Relaxed structures: In0.875Ga0.125As/In0.8125Al0.1875As0.3125P0.6875 on InP(001)

Each layer is strained to the substrate's lattice, and an alloy is one quasirandom cell.

A superlattice of the two layers (Al4As33Ga3In41P15), relaxed in r2SCAN:
96
Lattice="8.3226 0 0 0 8.3226 0 0 0 36.0934" pbc="T T T"
In 0.009 0.006 0.822
In 4.158 0.05 0.788
Ga 4.151 4.105 0.795
In 0.021 4.152 0.801
As 6.148 4.141 2.242
As 6.235 0.009 2.348
As 2.185 4.131 2.284
As 2.092 0.021 2.372
In 6.216 6.21 3.848
In 2.097 2.099 3.943
In 6.23 2.104 3.885
In 2.108 6.216 3.865
As 4.168 6.238 5.448
As 8.316 6.229 5.402
As 4.191 2.078 5.501
As 8.297 2.085 5.477
In 4.188 4.182 7.032
In 8.294 4.188 7.018
In 4.187 8.296 7.038
In 8.292 8.289 7.027
As 2.077 4.163 8.536
As 6.243 4.261 8.637
As 2.084 8.321 8.568
As 6.231 8.218 8.668
In 2.101 2.101 10.113
In 6.225 2.096 10.11
In 2.097 6.223 10.114
Ga 6.225 6.219 10.116
As 8.223 6.23 11.54
As 0 2.088 11.637
As 4.258 6.149 11.616
As 4.165 2.177 11.713
Ga 4.188 4.187 13.126
In 4.181 8.298 13.132
In 8.299 8.294 13.13
In 8.295 4.187 13.168
As 2.196 4.194 14.578
As 6.123 4.171 14.646
As 2.076 8.298 14.66
As 6.242 8.317 14.709
In 2.116 2.104 16.165
In 6.199 2.092 16.236
In 2.112 6.225 16.227
In 6.204 6.235 16.257
As 0.018 2.124 17.721
As 4.133 1.991 17.825
As 0.007 6.202 17.768
As 4.145 6.336 17.856
In 0.043 0.019 19.268
Al 4.111 0.011 19.266
In 4.152 4.155 19.297
In 0.002 4.143 19.371
P 2.201 0.016 20.672
As 6.122 0.018 20.675
P 2.112 4.15 20.796
P 6.205 4.146 20.787
In 2.184 2.05 22.23
In 6.167 6.229 22.23
In 2.155 6.276 22.185
In 6.134 2.096 22.279
As 0.012 2.068 23.665
As 0.013 6.258 23.658
P 4.141 2.075 23.889
As 4.144 6.248 23.891
Al 4.155 0.048 25.202
In 8.319 0.001 25.221
Al 4.111 4.114 25.178
In 0.051 4.164 25.199
P 2.189 0.008 26.546
P 6.127 0.009 26.546
P 2.203 4.155 26.586
As 6.128 4.157 26.584
In 2.137 2.062 28.047
In 2.145 6.262 28.036
In 6.189 2.021 28.096
In 6.182 6.306 28.084
P 0.016 2.067 29.458
P 0.017 6.256 29.454
P 4.145 1.976 29.614
P 4.145 6.351 29.613
Al 4.11 0.002 30.945
In 0.003 4.158 30.913
In 0.056 0.005 30.951
In 4.163 4.164 30.952
As 6.128 0.009 32.347
P 2.206 0.01 32.362
P 2.078 4.156 32.387
P 6.25 4.157 32.387
In 2.13 6.24 33.833
In 2.163 2.09 33.864
In 6.17 2.123 33.902
In 6.207 6.206 33.875
As 0.016 2.067 35.341
As 0.02 6.253 35.356
P 4.154 2.187 35.465
As 4.152 6.135 35.486
